Relaxed crystal structures

CsPb2Cl5 (I4/mcm), relaxed in PBE:
{"group": "I4/mcm", "cell": {"a": 8.23, "c": 15.514}, "sites": [["Cs", "4a", 0, 0, 0.25], ["Pb", "8h", 0.1691, 0.6691, 0], ["Cl", "4c", 0, 0, 0], ["Cl", "16l", 0.1549, 0.6549, 0.3793]]}

CsZr2Cl9 (P-6m2), relaxed in PBE:
{"group": "P-6m2", "cell": {"a": 7.334, "c": 9.758}, "sites": [["Cs", "1c", "1/3", "2/3", 0], ["Zr", "2g", 0, 0, 0.3163], ["Cl", "3k", 0.15, 0.85, 0.5], ["Cl", "6n", 0.8371, 0.1629, 0.1952]]}

CsMgCl3 (P63/mmc), relaxed in PBE:
{"group": "P6_3/mmc", "cell": {"a": 7.456, "c": 6.273}, "sites": [["Cs", "2d", "1/3", "2/3", 0.75], ["Mg", "2a", 0, 0, 0], ["Cl", "6h", 0.1529, 0.3058, 0.25]]}

CsMgBr3 (P63/mmc), relaxed in PBE:
{"group": "P6_3/mmc", "cell": {"a": 7.827, "c": 6.62}, "sites": [["Cs", "2d", "1/3", "2/3", 0.75], ["Mg", "2a", 0, 0, 0], ["Br", "6h", 0.1571, 0.3142, 0.25]]}

CsB3Br3 (Fm-3m), relaxed in PBE:
{"group": "Fm-3m", "cell": {"a": 11.998}, "sites": [["Cs", "8c", 0.25, 0.25, 0.25], ["B", "24e", 0.1008, 0, 0], ["Br", "24e", 0.2646, 0, 0]]}
